Relaxed structures from a DFT study of a free-standing (100) film of 6 cation layers cut from monoclinic (P21/c) HfO2; with 1 × (O replaced by 2 Cl) on each face per 27 Å² cell

They can include metastable forms, forms that only their symmetry keeps from distorting, and reference structures, such as a clean host or a free molecule. Many lattices were held, and may come from another functional. Learned potentials proposed many of the starting structures, and made any amorphous part.

A film (4 Cl, 12 Hf and 22 O atoms), relaxed in r2SCAN+rVV10:
38
Lattice="5.1829 0 0 0 5.2489 0 0 0 30.9" pbc="T T F"
Cl 4.014 2.316 6.991
Cl 1.084 4.724 7.491
O 1.604 2.024 8.69
Hf 5.16 2.967 8.954
Hf 2.327 0.392 9.489
O 4.018 1.56 10.084
O 3.811 4.221 10.069
O 1.157 4.152 10.5
O 1.548 1.326 11.103
Hf 2.783 2.916 11.53
Hf 4.973 0.259 11.573
O 4.335 2.039 12.546
O 3.373 4.663 12.552
O 1.737 2.856 13.303
O 0.724 0.156 13.377
Hf 0.186 1.999 14.328
Hf 2.348 4.621 14.334
O 3.811 0.668 15.184
O 3.906 3.297 15.174
O 1.325 0.787 15.716
O 1.229 3.407 15.726
Hf 2.788 2.083 16.566
Hf 4.95 4.706 16.572
O 4.412 1.3 17.523
O 3.398 3.849 17.596
O 1.763 2.042 18.348
O 0.802 4.666 18.354
Hf 0.163 1.196 19.327
Hf 2.354 3.789 19.37
O 3.588 0.13 19.797
O 3.98 2.552 20.4
O 1.326 2.482 20.831
O 1.12 5.144 20.816
Hf 2.811 1.064 21.411
Hf 5.161 3.737 21.946
O 3.535 4.681 22.21
Cl 4.053 1.981 23.41
Cl 1.125 4.387 23.909

A film (4 Cl, 12 Hf and 22 O atoms), relaxed in r2SCAN+rVV10:
38
Lattice="5.1829 0 0 0 5.2489 0 0 0 30.7" pbc="T T F"
Cl 4.044 2.328 7.017
Cl 1.114 4.737 7.516
O 1.634 2.037 8.716
Hf 0.006 2.98 8.98
Hf 2.356 0.404 9.514
O 4.048 1.571 10.109
O 3.84 4.234 10.095
O 1.187 4.165 10.526
O 1.579 1.337 11.129
Hf 5.003 0.271 11.598
Hf 2.812 2.929 11.555
O 4.365 2.053 12.569
O 3.404 4.675 12.579
O 1.768 2.87 13.327
O 0.754 0.169 13.404
Hf 0.214 2.014 14.351
Hf 2.376 4.635 14.361
O 3.835 0.689 15.205
O 3.937 3.31 15.208
O 1.342 0.803 15.748
O 1.257 3.419 15.744
Hf 2.805 2.094 16.604
Hf 4.97 4.715 16.586
O 4.373 1.24 17.595
O 3.409 3.894 17.622
O 1.783 2.043 18.357
O 0.825 4.655 18.366
Hf 0.219 1.174 19.355
Hf 2.391 3.85 19.399
O 3.925 2.469 20.098
O 3.858 5.152 20.355
O 1.224 2.59 20.7
O 1.308 5.241 20.831
Hf 2.789 1.383 21.525
Hf 4.98 3.796 21.723
O 3.387 2.996 22.41
Cl 4.123 0.359 23.337
Cl 0.935 2.985 23.683

A film (4 Cl, 12 Hf and 22 O atoms), relaxed in r2SCAN+rVV10:
38
Lattice="5.1829 0 0 0 5.2489 0 0 0 30.5" pbc="T T F"
Cl 4.167 4.182 7.017
Cl 1.137 1.244 7.12
O 1.689 3.79 8.002
Hf 0.212 2.942 8.846
Hf 2.443 0.066 8.885
O 3.904 1.468 9.659
O 3.942 4.102 9.85
O 1.352 1.558 10.125
O 1.264 4.222 10.37
Hf 4.974 0.283 11.139
Hf 2.792 2.85 11.12
O 4.37 2.048 12.134
O 3.411 4.668 12.162
O 0.821 0.22 12.899
O 1.777 2.814 12.891
Hf 0.215 1.988 13.921
Hf 2.383 4.615 13.903
O 3.846 0.656 14.758
O 3.93 3.288 14.76
O 1.352 0.768 15.297
O 1.248 3.395 15.3
Hf 2.81 2.074 16.143
Hf 4.973 4.693 16.153
O 4.435 1.294 17.098
O 3.415 3.842 17.174
O 1.784 2.034 17.925
O 0.819 4.656 17.934
Hf 0.183 1.191 18.903
Hf 2.374 3.782 18.947
O 3.607 0.125 19.372
O 3.999 2.547 19.974
O 1.345 2.477 20.407
O 1.138 5.14 20.392
Hf 2.829 1.058 20.986
Hf 5.179 3.732 21.52
O 3.549 4.672 21.783
Cl 4.075 1.973 22.982
Cl 1.139 4.387 23.483
